Relaxed structures from a DFT study of these cases:
- the reaction Hf* + HCOOH(g) → Hf(HCOO)* + H* (on O) at a top Hf atom (originally bonded to 5 O) on bare amorphous HfO2
- a top Hf atom (originally bonded to 5 O) carrying 1 HCOO (the surface has 1 H on its O atoms) on bare amorphous HfO2

They can include metastable forms and reference structures, such as a clean host or a free molecule. Learned potentials proposed many of the starting structures, and made any amorphous part.

A slab (CH8Hf28O61), relaxed in r2SCAN+rVV10 with the first 49 atoms held:
98
Lattice="11.0452 0 0 -0.3012 10.8186 0 0 0 30" pbc="T T F"
H 3.936 6.808 6
O 4.147 7.473 6.655
H 0.503 1.544 7.021
H 2.618 3.776 7.005
O 1.034 0.885 7.479
O 1.971 3.436 7.627
H 6.892 8.544 7.691
O 1.544 9.102 7.87
O 9.528 8.735 8.066
Hf 3.057 7.979 8.209
H 4.377 10.627 8.22
O 2.018 6.307 8.3
O 4.565 9.685 8.312
O 6.901 8.257 8.61
Hf -0.088 9.996 8.559
O 10.165 4.413 8.75
Hf 2.333 1.742 8.914
O 4.261 1.958 8.916
Hf 1.026 4.792 8.981
H 6.879 6.044 8.958
O 9.872 0.572 9.287
O 6.962 5.309 9.578
O 7.571 2.533 9.751
Hf 8.725 8.243 9.782
O 1.72 0.124 9.932
Hf 5.617 9.168 10.042
O 1.548 3.061 10.13
Hf 8.717 4.309 10.109
O 3.958 7.954 10.117
Hf 5.618 2.347 10.356
O 9.403 6.454 10.389
O 10.53 9.066 10.431
O 5.564 0.263 10.567
Hf 8.797 1.012 10.78
O 7.66 9.826 10.836
O 0.983 5.385 10.872
O 5.046 4.194 10.951
O 6.887 7.56 10.973
O 9.74 2.813 11.216
Hf 6.206 5.764 11.69
O 1.466 8.172 11.661
Hf 0.733 10.249 11.7
Hf -0.152 6.857 11.828
Hf 0.517 3.438 11.92
O 7.726 4.499 11.956
O 4.279 2.079 12.061
O 6.846 1.814 12.203
Hf 3.387 7.977 12.179
O 5.192 9.052 12.168
O 9.914 0.175 12.303
O 4.156 6.137 12.306
O 0.971 1.478 12.375
O 2.796 10.188 12.543
Hf 5.143 0.296 12.633
O 10.33 5.049 12.616
Hf 7.391 8.725 12.745
Hf 4.025 3.98 12.785
O 9.426 8.07 12.848
O 2.036 4.05 13.156
O 6.761 6.908 13.401
O 5.775 4.456 13.646
O 6.668 10.436 13.594
Hf 7.422 3.141 13.658
O 0.456 9.914 13.723
O 0.51 6.823 13.943
Hf 10.72 1.034 14.021
O -0.067 3.105 14.194
O 3.079 8.137 14.254
O 8.719 1.646 14.424
O 4.437 0.223 14.516
O 3.844 2.874 14.607
Hf 10.42 5.124 14.604
O 8.441 4.69 14.663
Hf 10.272 8.55 14.804
Hf 2.279 10.085 14.752
O 7.955 8.652 14.942
Hf 1.936 3.225 15.017
O 1.539 1.214 15.111
O 3.451 5.333 15.087
Hf 7.616 6.507 15.157
O 6.306 2.638 15.307
Hf 7.671 10.744 15.281
Hf 2.079 6.788 15.402
O 9.705 10.44 15.45
O 9.613 6.762 15.658
O 0.991 4.907 15.829
O 1.042 8.622 15.825
Hf 4.972 4.324 15.93
Hf 4.999 1.256 16.154
O 6.358 5.735 16.334
O 6.644 0.241 16.651
O 3.139 10.596 16.667
O 4.321 2.827 17.119
O 2.715 6.965 17.375
H 2.622 10.472 17.467
O 4.223 5.349 17.797
C 3.499 6.287 18.129
H 3.504 6.597 19.184

A slab (CH8Hf28O61), relaxed in r2SCAN+rVV10 with the first 49 atoms held:
98
Lattice="11.0452 0 0 -0.3012 10.8186 0 0 0 30" pbc="T T F"
H 3.936 6.808 6
O 4.147 7.473 6.655
H 0.503 1.544 7.021
H 2.618 3.776 7.005
O 1.034 0.885 7.479
O 1.971 3.436 7.627
H 6.892 8.544 7.691
O 1.544 9.102 7.87
O 9.528 8.735 8.066
Hf 3.057 7.979 8.209
H 4.377 10.627 8.22
O 2.018 6.307 8.3
O 4.565 9.685 8.312
O 6.901 8.257 8.61
Hf -0.088 9.996 8.559
O 10.165 4.413 8.75
Hf 2.333 1.742 8.914
O 4.261 1.958 8.916
Hf 1.026 4.792 8.981
H 6.879 6.044 8.958
O 9.872 0.572 9.287
O 6.962 5.309 9.578
O 7.571 2.533 9.751
Hf 8.725 8.243 9.782
O 1.72 0.124 9.932
Hf 5.617 9.168 10.042
O 1.548 3.061 10.13
Hf 8.717 4.309 10.109
O 3.958 7.954 10.117
Hf 5.618 2.347 10.356
O 9.403 6.454 10.389
O 10.53 9.066 10.431
O 5.564 0.263 10.567
Hf 8.797 1.012 10.78
O 7.66 9.826 10.836
O 0.983 5.385 10.872
O 5.046 4.194 10.951
O 6.887 7.56 10.973
O 9.74 2.813 11.216
Hf 6.206 5.764 11.69
O 1.466 8.172 11.661
Hf 0.733 10.249 11.7
Hf -0.152 6.857 11.828
Hf 0.517 3.438 11.92
O 7.726 4.499 11.956
O 4.279 2.079 12.061
O 6.846 1.814 12.203
Hf 3.387 7.977 12.179
O 5.192 9.052 12.168
O 9.946 0.185 12.284
O 4.169 6.132 12.323
O 0.996 1.491 12.369
O 2.812 10.201 12.546
Hf 5.133 0.288 12.648
O 10.316 5.061 12.61
Hf 4.011 3.954 12.747
Hf 7.392 8.719 12.749
O 9.423 8.086 12.845
O 2.044 4.103 13.144
O 6.773 6.892 13.415
Hf 7.471 3.126 13.617
O 5.763 4.437 13.638
O 6.683 10.448 13.573
O 0.474 9.928 13.729
Hf 10.751 1.05 14.021
O 0.486 6.849 13.977
O -0.069 3.132 14.151
O 3.002 8.126 14.22
O 8.75 1.663 14.4
O 4.47 0.177 14.554
O 3.824 2.858 14.585
Hf 10.383 5.16 14.603
O 8.388 4.721 14.691
Hf 10.273 8.556 14.808
Hf 2.288 10.064 14.768
O 7.926 8.669 14.945
Hf 1.92 3.285 15.006
O 1.525 1.26 15.115
O 6.318 2.53 15.188
Hf 7.572 6.542 15.209
O 3.394 5.25 15.32
Hf 7.668 10.769 15.265
O 9.692 10.452 15.433
Hf 2.07 6.8 15.526
O 9.57 6.79 15.673
Hf 5.083 4.251 15.759
O 0.918 4.91 15.816
O 1.025 8.661 15.854
Hf 5.012 1.238 16.196
O 6.263 5.75 16.365
O 6.651 0.239 16.667
O 3.07 10.751 16.704
O 3.631 7.733 16.862
O 4.546 2.934 17.138
H 2.483 10.745 17.464
O 1.95 6.639 17.723
C 3.022 7.295 17.873
H 3.418 7.472 18.882

A slab (CH8Hf28O61), relaxed in r2SCAN+rVV10 with the first 49 atoms held:
98
Lattice="11.0452 0 0 -0.3012 10.8186 0 0 0 30" pbc="T T F"
H 3.936 6.808 6
O 4.147 7.473 6.655
H 0.503 1.544 7.021
H 2.618 3.776 7.005
O 1.034 0.885 7.479
O 1.971 3.436 7.627
H 6.892 8.544 7.691
O 1.544 9.102 7.87
O 9.528 8.735 8.066
Hf 3.057 7.979 8.209
H 4.377 10.627 8.22
O 2.018 6.307 8.3
O 4.565 9.685 8.312
O 6.901 8.257 8.61
Hf -0.088 9.996 8.559
O 10.165 4.413 8.75
Hf 2.333 1.742 8.914
O 4.261 1.958 8.916
Hf 1.026 4.792 8.981
H 6.879 6.044 8.958
O 9.872 0.572 9.287
O 6.962 5.309 9.578
O 7.571 2.533 9.751
Hf 8.725 8.243 9.782
O 1.72 0.124 9.932
Hf 5.617 9.168 10.042
O 1.548 3.061 10.13
Hf 8.717 4.309 10.109
O 3.958 7.954 10.117
Hf 5.618 2.347 10.356
O 9.403 6.454 10.389
O 10.53 9.066 10.431
O 5.564 0.263 10.567
Hf 8.797 1.012 10.78
O 7.66 9.826 10.836
O 0.983 5.385 10.872
O 5.046 4.194 10.951
O 6.887 7.56 10.973
O 9.74 2.813 11.216
Hf 6.206 5.764 11.69
O 1.466 8.172 11.661
Hf 0.733 10.249 11.7
Hf -0.152 6.857 11.828
Hf 0.517 3.438 11.92
O 7.726 4.499 11.956
O 4.279 2.079 12.061
O 6.846 1.814 12.203
Hf 3.387 7.977 12.179
O 5.192 9.052 12.168
O 9.947 0.185 12.283
O 4.169 6.132 12.323
O 0.996 1.491 12.369
O 2.812 10.201 12.546
Hf 5.133 0.288 12.649
O 10.316 5.061 12.61
Hf 4.011 3.954 12.746
Hf 7.391 8.719 12.749
O 9.422 8.086 12.845
O 2.044 4.104 13.144
O 6.773 6.892 13.415
Hf 7.471 3.126 13.617
O 5.762 4.436 13.638
O 6.683 10.448 13.573
O 0.474 9.928 13.729
Hf 10.751 1.05 14.021
O 0.486 6.849 13.977
O -0.07 3.132 14.151
O 3.002 8.126 14.22
O 8.75 1.663 14.4
O 4.471 0.177 14.555
O 3.824 2.858 14.585
Hf 10.382 5.16 14.603
O 8.388 4.721 14.691
Hf 10.273 8.556 14.808
Hf 2.288 10.064 14.768
O 7.926 8.669 14.945
Hf 1.919 3.286 15.006
O 1.525 1.26 15.115
O 6.317 2.529 15.187
Hf 7.572 6.542 15.209
O 3.394 5.25 15.322
Hf 7.668 10.769 15.264
O 9.692 10.452 15.433
Hf 2.069 6.8 15.526
O 9.57 6.79 15.673
Hf 5.083 4.251 15.759
O 0.918 4.91 15.816
O 1.024 8.661 15.854
Hf 5.012 1.237 16.196
O 6.263 5.75 16.365
O 6.652 0.238 16.667
O 3.069 10.752 16.704
O 3.629 7.735 16.862
O 4.547 2.934 17.137
H 2.482 10.747 17.464
O 1.949 6.639 17.723
C 3.02 7.296 17.873
H 3.415 7.474 18.882

A slab (CH8Hf28O61), relaxed in r2SCAN+rVV10 with the first 49 atoms held:
98
Lattice="11.0452 0 0 -0.3012 10.8186 0 0 0 30" pbc="T T F"
H 3.936 6.808 6
O 4.147 7.473 6.655
H 0.503 1.544 7.021
H 2.618 3.776 7.005
O 1.034 0.885 7.479
O 1.971 3.436 7.627
H 6.892 8.544 7.691
O 1.544 9.102 7.87
O 9.528 8.735 8.066
Hf 3.057 7.979 8.209
H 4.377 10.627 8.22
O 2.018 6.307 8.3
O 4.565 9.685 8.312
O 6.901 8.257 8.61
Hf -0.088 9.996 8.559
O 10.165 4.413 8.75
Hf 2.333 1.742 8.914
O 4.261 1.958 8.916
Hf 1.026 4.792 8.981
H 6.879 6.044 8.958
O 9.872 0.572 9.287
O 6.962 5.309 9.578
O 7.571 2.533 9.751
Hf 8.725 8.243 9.782
O 1.72 0.124 9.932
Hf 5.617 9.168 10.042
O 1.548 3.061 10.13
Hf 8.717 4.309 10.109
O 3.958 7.954 10.117
Hf 5.618 2.347 10.356
O 9.403 6.454 10.389
O 10.53 9.066 10.431
O 5.564 0.263 10.567
Hf 8.797 1.012 10.78
O 7.66 9.826 10.836
O 0.983 5.385 10.872
O 5.046 4.194 10.951
O 6.887 7.56 10.973
O 9.74 2.813 11.216
Hf 6.206 5.764 11.69
O 1.466 8.172 11.661
Hf 0.733 10.249 11.7
Hf -0.152 6.857 11.828
Hf 0.517 3.438 11.92
O 7.726 4.499 11.956
O 4.279 2.079 12.061
O 6.846 1.814 12.203
Hf 3.387 7.977 12.179
O 5.192 9.052 12.168
O 9.945 0.171 12.287
O 4.16 6.13 12.31
O 0.987 1.481 12.37
O 10.279 5.044 12.556
O 2.811 10.193 12.557
Hf 5.137 0.296 12.654
Hf 7.386 8.725 12.742
Hf 3.984 3.963 12.775
O 9.413 8.082 12.847
O 2.024 4.064 13.176
O 6.761 6.898 13.413
Hf 7.478 3.11 13.597
O 5.765 4.417 13.629
O 6.681 10.449 13.571
O 0.487 9.904 13.741
O 0.47 6.859 13.902
Hf 10.759 1.045 14.022
O 10.941 3.124 14.182
O 3.055 8.128 14.258
O 8.761 1.653 14.391
Hf 10.303 5.143 14.523
O 4.461 0.196 14.552
O 3.796 2.86 14.685
O 8.326 4.719 14.715
Hf 10.273 8.548 14.799
Hf 2.309 10.07 14.764
O 7.923 8.675 14.941
O 1.519 1.232 15.131
O 6.316 2.471 15.112
Hf 1.896 3.269 15.137
O 3.483 5.333 15.142
Hf 7.551 6.57 15.208
Hf 7.676 10.776 15.256
Hf 2.019 6.718 15.408
O 9.699 10.437 15.434
O 9.56 6.786 15.639
Hf 5.117 4.258 15.728
O 0.849 5.02 15.652
O 1.062 8.556 15.873
Hf 5.05 1.249 16.219
O 6.213 5.822 16.354
O 6.669 0.215 16.671
O 3.122 10.684 16.71
O 4.836 2.954 17.187
O 2.236 3.767 17.251
O 2.331 6.036 17.472
H 2.556 10.64 17.486
C 2.288 4.846 17.905
H 2.312 4.738 18.998
